Relaxed structures from a DFT study of the reaction P-O + NH3 → P-NH2 + H-O of one molecule with one P-O bond in phosphosilicate glass with one P to eight Si (modelled as Si32P4O74)

They can include metastable forms, forms that only their symmetry keeps from distorting, and reference structures, such as a clean host or a free molecule. Many lattices were held, and may come from another functional. Learned potentials proposed many of the starting structures, and made any amorphous part.

A cell of the film after the reaction (3 H, 1 N, 74 O, 4 P and 32 Si atoms), relaxed in r2SCAN+rVV10:
114
Lattice="12.1253 0.0608 -0.2685 0.059 11.2453 0.1404 -0.2671 0.1407 11.6367" pbc="T T T"
O 10.006 8.342 -0.118
O 2.758 4.108 0.001
Si 11.134 7.225 0.053
Si 6.253 7.823 0.279
Si 8.954 9.491 0.338
O 4.917 8.716 0.415
O 3.175 10.623 0.417
O 7.206 2.024 0.62
O 7.546 8.744 0.592
O 5.713 11.202 0.814
Si 3.601 3.065 0.871
Si 4.541 10.125 1.088
O 0.861 0.222 1.25
O 6.104 6.603 1.321
O 11.04 6.603 1.564
O 9.436 10.276 1.649
O 2.647 2.091 1.721
O 4.438 3.97 1.898
Si 7.65 2.278 2.166
O 8.53 3.647 2.295
Si 1.507 1.171 2.399
O 1.697 6.359 2.562
O 4.45 9.94 2.683
O 8.556 1.112 2.791
Si 5.922 6.684 2.924
P 10.568 6.904 3.016
O 0.328 2.047 3.067
O 6.312 2.535 3.072
Si 9.165 10.838 3.138
Si 5.288 3.782 3.233
O 9.456 5.872 3.313
O 10.187 8.267 3.321
O 4.546 7.408 3.438
O 2.231 0.312 3.542
O 6.048 5.186 3.497
O 7.151 7.577 3.464
Si 9.201 4.285 3.615
P 1.151 5.869 3.806
O 10.649 3.657 3.887
O 11.797 6.405 3.898
O 7.968 10.071 3.886
O 1.084 4.33 3.993
Si 4.42 8.954 3.965
O 10.487 10.862 4.071
Si 0.033 3.085 4.253
O 4.283 3.529 4.478
Si 7.258 8.795 4.523
O 3.074 9.3 4.795
O 8.26 4.119 4.902
O 5.726 9.216 4.907
Si 2.269 10.696 5.04
O 1.941 6.399 5.077
O 0.744 10.402 5.447
Si 11.282 10.601 5.454
O 0.286 2.45 5.701
O 8.081 8.241 5.779
O 2.959 0.302 6.047
Si 4.471 3.881 6.041
O 10.887 0.621 6.272
O 5.963 4.41 6.291
O 10.881 9.29 6.323
Si 7.576 4.365 6.351
O 3.513 5.14 6.486
P 2.08 5.733 6.514
Si 11.592 1.992 6.742
O 0.997 4.804 6.814
O 4.041 2.599 6.877
O 8.13 5.793 6.899
Si 8.131 7.399 7.141
Si 3.77 1.043 7.214
O 10.467 3.018 7.282
O 7.927 3.111 7.305
O 5.18 0.327 7.481
O 2.158 6.959 7.455
H 11.71 5.264 7.561
O 9.467 7.81 7.936
Si 10.599 8.957 7.882
O 6.87 7.846 8.006
H 10.099 5.557 8.053
O 0.49 1.621 8.202
Si 9.192 2.89 8.308
N 11.079 5.597 8.296
O 7.644 11.079 8.349
O 4.353 7.868 8.403
O 2.957 1.001 8.605
O 11.91 8.487 8.697
O 10.117 10.268 8.677
Si 2.983 7.211 8.868
Si 6.139 11.227 8.907
O 9.345 1.486 9.083
Si 5.766 8.223 9.079
Si 1.732 1.898 9.169
O 2.143 3.46 9.156
Si 8.967 11.192 9.274
O 8.894 4.017 9.434
O 5.727 9.783 9.506
O 3.278 5.785 9.572
P 11.472 5.147 9.793
O 2.187 8.209 9.836
O 5.996 1.11 9.939
Si 2.204 4.719 10.147
O 0.83 5.607 10.141
H 9.425 3.867 10.236
O 11.402 3.75 10.266
Si 0.706 8.691 10.261
O 6.042 7.364 10.42
O 1.484 1.445 10.688
O 10.608 6.093 10.716
O 0.717 10.248 10.675
O 8.59 10.712 10.774
Si 5.684 1.456 11.492
O 4.362 2.395 11.55
O 0.179 7.912 11.589
Si 1.447 11.304 11.644

A cell of the film with the gas or its products, at a minimum along the reaction's path (3 H, 1 N, 74 O, 4 P and 32 Si atoms), relaxed in r2SCAN+rVV10:
114
Lattice="11.4814 -0.0971 -0.2241 -0.0976 11.6864 0.1578 -0.2229 0.1594 11.5289" pbc="T T T"
O 10.371 3.46 -0.15
Si 5.176 1.076 -0.034
O 8.996 8.344 0.057
O 7.787 3.528 0.334
Si 3.481 8.188 0.263
Si 11.234 2.222 0.386
Si 9.177 4.349 0.49
O 10.219 0.952 0.555
O 8.339 10.85 0.976
O 2.228 0.21 1.113
P 5.853 7.103 1.139
O 1.337 4.986 1.222
O 4.283 7.1 1.214
O 3.06 9.431 1.167
O 6.432 8.435 1.329
O 0.379 8.28 1.443
O 5.426 1.167 1.56
O 10.655 10.455 1.608
P 9.548 11.551 1.711
O 9.492 4.702 2.017
O 0.394 2.746 2.063
Si 2.629 10.629 2.141
O 6.353 6.132 2.237
P 1.373 3.975 2.264
O 2.757 3.261 2.446
Si 0.05 9.394 2.555
O 9.327 0.38 2.87
O 5.275 3.917 2.924
Si 5.066 0.543 3.011
O 1.416 10.098 3.066
O 3.889 11.016 3.054
Si 3.958 3.214 3.549
Si 6.202 5.099 3.498
O 10.722 8.643 3.529
Si 9.233 4.848 3.597
H 6.332 8.998 3.584
O 0.992 4.5 3.687
O 4.318 1.693 3.89
O 7.668 4.621 3.903
O 6.261 11.66 3.884
O 9.663 6.32 4.09
H 4.917 9.393 4.302
O 10.107 3.728 4.355
N 5.912 9.248 4.486
Si 10.629 7.484 4.644
O 3.5 4.069 4.837
O 5.493 5.741 4.817
Si 0.203 3.738 4.903
O 0.735 2.215 4.998
H 5.988 8.452 5.125
O 3.133 6.758 5.162
O 0.587 6.983 5.249
Si 6.898 10.958 5.218
O 8.191 9.931 5.279
Si 4.034 5.459 5.503
O 7.712 0.686 5.599
O 1.915 9.065 5.926
O 10.294 0.916 6.036
Si 1.932 7.449 6.015
O 10.046 8.164 5.973
Si 0.389 1.296 6.306
O 0.483 4.463 6.322
O 1.113 11.607 6.342
Si 8.738 8.971 6.444
Si 8.805 1.288 6.565
O 5.989 10.781 6.617
O 8.639 2.891 6.779
O 7.63 7.828 6.834
Si 2.024 10.384 6.837
O 3.566 10.938 6.773
O 3.959 5.191 7.099
O 4.636 8.672 7.179
P 4.797 10.122 7.319
O 0.778 2.218 7.612
O 8.366 5.357 7.623
O 2.048 6.922 7.556
O 9.159 9.821 7.735
Si 0.512 3.819 7.829
Si 8.916 3.883 8.025
O 8.74 0.657 8.078
Si 7.702 6.77 8.058
Si 2.871 5.682 8.229
O 10.533 3.949 8.306
O 1.664 9.971 8.357
O 1.758 4.537 8.594
O 6.234 6.54 8.681
Si 9.482 11.055 8.705
O 11.073 11.372 8.699
O 4.928 10.633 8.789
O 8.63 7.476 9.172
O 8.075 3.34 9.314
O 3.785 6.036 9.538
Si 0.888 10.741 9.545
Si 5.369 5.887 9.864
O 2.001 0.148 9.992
O 5.725 4.329 10.025
O 9.145 10.677 10.216
Si 5.172 10.15 10.319
Si 6.9 3.296 10.428
O 10.857 7.222 10.502
O 6.73 9.823 10.479
O 6.164 1.871 10.636
Si 9.252 7.276 10.632
O 4.239 8.861 10.613
O 0.449 9.722 10.705
O 3.513 1.929 11.146
Si 2.079 1.173 11.23
O 0.774 2.14 11.167
O 8.747 5.866 11.194
O 1.955 7.639 11.19
Si 8.14 9.956 11.234
O 5.881 6.583 11.283
O 4.74 11.353 11.286
Si 0.48 8.259 11.4

A cell of the film with the gas or its products, at a minimum along the reaction's path (3 H, 1 N, 74 O, 4 P and 32 Si atoms), relaxed in r2SCAN+rVV10:
114
Lattice="11.4814 -0.0971 -0.2241 -0.0976 11.6864 0.1578 -0.2229 0.1594 11.5289" pbc="T T T"
Si 5.275 1.107 -0.055
O 10.384 3.299 -0.063
O 8.916 8.265 0.095
O 2.108 7.552 0.228
O 7.793 3.577 0.311
Si 11.363 2.114 0.371
O 10.563 0.681 0.489
Si 9.232 4.285 0.508
Si 3.514 8.207 0.628
O 2.245 0.08 0.86
O 8.461 10.843 0.882
O 1.733 4.669 1.191
P 5.937 7.138 1.216
O 0.178 9.189 1.175
O 6.453 8.499 1.331
O 4.38 7.056 1.438
P 9.532 0.074 1.539
O 5.63 1.288 1.518
O 3.236 9.406 1.646
O 9.507 4.64 2.039
O 0.526 2.578 2.063
Si 2.654 10.796 2.198
O 8.877 1.097 2.34
P 1.573 3.737 2.292
O 6.563 6.221 2.303
O 10.291 10.749 2.522
O 2.86 2.909 2.672
Si 0.003 9.74 2.671
O 5.222 4.126 2.858
Si 5.282 0.654 2.959
O 3.85 11.442 3.032
O 1.378 10.461 3.142
O 11.092 8.425 3.384
Si 6.24 5.185 3.525
Si 4.145 3.2 3.631
O 1.099 4.412 3.628
Si 9.216 4.866 3.602
H 5.018 9.426 3.61
O 6.382 11.442 3.72
O 4.893 1.832 4.005
O 7.663 4.578 3.954
O 9.545 6.4 3.979
H 4.324 8.033 4.301
O 10.181 3.883 4.437
N 4.848 8.889 4.452
Si 10.636 7.434 4.554
O 5.489 5.797 4.841
O 0.673 2.189 4.914
Si 0.279 3.756 4.883
O 3.621 3.987 4.934
O 8.083 9.893 5.116
O 3.009 6.612 5.188
Si 7.02 11.11 5.163
O 0.418 6.719 5.359
Si 4.062 5.426 5.553
O 7.666 0.747 5.723
O 10.03 8.285 5.769
O 10.24 0.881 5.944
O 1.618 8.856 5.874
P 4.627 9.598 5.894
O 3.454 10.666 5.865
Si 1.779 7.256 6.059
O 5.823 10.556 6.13
O 1.004 11.528 6.089
Si 0.348 1.236 6.188
O 0.7 4.368 6.318
Si 8.69 8.971 6.312
Si 1.981 10.31 6.472
Si 8.853 1.315 6.646
O 8.691 2.909 6.811
O 7.679 7.804 6.823
O 4.403 8.602 6.962
O 4.034 5.205 7.153
O 0.758 2.099 7.536
O 1.993 6.794 7.609
O 9.086 9.9 7.551
O 8.418 5.375 7.658
Si 0.614 3.715 7.812
Si 9.002 3.913 8.045
O 8.88 0.664 8.142
Si 7.771 6.802 8.094
O 1.97 10.186 8.066
O 10.632 3.936 8.262
Si 2.912 5.612 8.279
H 4.548 9.677 8.303
O 11.159 11.209 8.547
O 1.871 4.383 8.616
Si 9.561 10.969 8.646
O 6.306 6.64 8.764
O 4.743 10.44 8.895
O 8.769 7.473 9.175
O 8.174 3.359 9.331
Si 1.13 10.802 9.282
O 3.819 6.052 9.57
O 2.086 0.323 9.746
Si 5.412 5.932 9.907
O 5.795 4.371 9.969
O 9.233 10.456 10.123
Si 6.951 3.328 10.397
O 0.93 9.65 10.36
Si 5.124 10.111 10.407
O 6.719 9.832 10.499
O 6.227 1.891 10.555
O 10.933 7.417 10.644
Si 9.332 7.277 10.671
O 4.179 8.866 10.905
Si 2.171 1.197 11.088
O 0.879 2.186 11.088
O 3.603 1.956 11.154
O 8.965 5.798 11.167
Si 8.155 9.896 11.197
O 5.892 6.571 11.362
Si 0.538 8.541 11.433
O 4.797 11.375 11.362

A cell of the film after the reaction (3 H, 1 N, 74 O, 4 P and 32 Si atoms), relaxed in r2SCAN+rVV10:
114
Lattice="11.4814 -0.0971 -0.2241 -0.0976 11.6864 0.1578 -0.2229 0.1594 11.5289" pbc="T T T"
Si 5.293 1.12 -0.054
O 10.402 3.32 -0.064
O 8.939 8.287 0.097
O 2.131 7.564 0.208
O 7.81 3.591 0.313
Si 11.379 2.134 0.371
O 10.576 0.702 0.487
Si 9.249 4.302 0.51
Si 3.534 8.219 0.618
O 2.257 0.095 0.861
O 8.476 10.864 0.88
O 1.746 4.691 1.195
P 5.954 7.151 1.216
O 0.202 9.183 1.179
O 6.471 8.512 1.329
O 4.397 7.071 1.435
P 9.551 0.09 1.538
O 5.647 1.302 1.519
O 3.25 9.419 1.633
O 9.523 4.65 2.044
O 0.538 2.598 2.064
Si 2.67 10.806 2.194
O 8.901 1.107 2.349
P 1.586 3.757 2.294
O 6.577 6.236 2.306
O 10.314 10.759 2.509
O 2.872 2.927 2.672
Si 0.022 9.745 2.67
O 5.236 4.14 2.859
Si 5.297 0.666 2.958
O 3.868 11.45 3.027
O 1.398 10.465 3.142
O 11.104 8.437 3.388
Si 6.254 5.198 3.527
Si 4.158 3.214 3.632
O 1.112 4.429 3.632
Si 9.23 4.878 3.606
H 5.027 9.442 3.611
O 6.398 11.457 3.72
O 4.902 1.843 4.004
O 7.677 4.589 3.955
O 9.557 6.412 3.985
H 4.339 8.047 4.304
O 10.195 3.896 4.442
N 4.861 8.905 4.453
Si 10.648 7.446 4.559
O 5.503 5.811 4.844
O 0.688 2.204 4.916
Si 0.294 3.77 4.887
O 3.635 4 4.936
O 8.097 9.91 5.121
O 3.022 6.625 5.193
Si 7.034 11.127 5.164
O 0.431 6.732 5.364
Si 4.076 5.439 5.556
O 7.68 0.765 5.722
O 10.043 8.298 5.773
O 10.254 0.898 5.946
O 1.632 8.869 5.88
P 4.641 9.614 5.895
O 3.466 10.681 5.867
Si 1.793 7.269 6.064
O 5.835 10.575 6.129
O 1.016 11.541 6.091
Si 0.363 1.251 6.19
O 0.716 4.382 6.321
Si 8.705 8.987 6.316
Si 1.994 10.324 6.475
Si 8.866 1.333 6.646
O 8.704 2.926 6.812
O 7.692 7.821 6.828
O 4.419 8.62 6.965
O 4.049 5.217 7.156
O 0.774 2.112 7.538
O 2.008 6.807 7.614
O 9.106 9.914 7.555
O 8.434 5.392 7.662
Si 0.629 3.728 7.815
Si 9.017 3.929 8.047
O 8.891 0.68 8.141
Si 7.784 6.818 8.097
O 1.983 10.201 8.069
O 10.647 3.95 8.264
Si 2.927 5.624 8.283
H 4.565 9.698 8.302
O 11.175 11.234 8.545
O 1.886 4.395 8.62
Si 9.578 10.989 8.646
O 6.318 6.654 8.764
O 4.76 10.461 8.895
O 8.779 7.49 9.18
O 8.191 3.373 9.333
Si 1.143 10.821 9.283
O 3.834 6.063 9.575
O 2.102 0.34 9.747
Si 5.428 5.945 9.908
O 5.811 4.384 9.97
O 9.253 10.478 10.125
Si 6.968 3.342 10.399
O 0.935 9.673 10.362
Si 5.145 10.127 10.405
O 6.74 9.849 10.496
O 6.245 1.905 10.557
O 10.95 7.429 10.635
Si 9.349 7.294 10.673
O 4.204 8.878 10.899
Si 2.187 1.213 11.09
O 0.898 2.205 11.09
O 3.62 1.969 11.157
O 8.979 5.819 11.175
Si 8.175 9.916 11.196
O 5.911 6.582 11.364
Si 0.557 8.55 11.427
O 4.815 11.389 11.364
